Relaxed structures from a DFT study of the gas-phase reaction Al(CH3CH(CH3)O)(CH3)2 + cyclo[NHSiH2NHSiH2] → Al(cyclo[NSiH2NHSiH2])(CH3CH(CH3)O)(CH3) + CH4; second reactant: a molecular model of a silazane ring of two Si, surface modeled: silicon nitride

They can include metastable forms and fragments. Learned potentials proposed many of the starting structures.

A free molecule (1 Al, 4 C, 15 H, 2 N, 1 O and 2 Si atoms, singlet), relaxed in ωB97X-D3(BJ):
25
pbc="F F F"
Al -0.955 -0.83 -0.418
C -2.167 -2.206 -1.046
H -2.875 -2.51 -0.257
H -1.611 -3.113 -1.342
H -2.749 -1.877 -1.921
C 1.749 1.099 -1.652
H 2.076 0.203 -1.099
H 1.727 0.856 -2.726
H 2.494 1.893 -1.485
C 0.362 1.538 -1.191
H 0.413 1.773 -0.107
C -0.118 2.789 -1.919
H 0.57 3.632 -1.752
H -0.179 2.592 -3.001
H -1.119 3.078 -1.565
O -0.571 0.493 -1.408
N -0.225 -0.923 1.197
Si -0.347 -2.108 2.464
H 0.177 -3.456 2.11
H -1.722 -2.308 3
N 0.7 -1.129 3.433
H 1.082 -1.215 4.356
Si 0.821 0.058 2.179
H 2.187 0.269 1.628
H 0.28 1.403 2.521
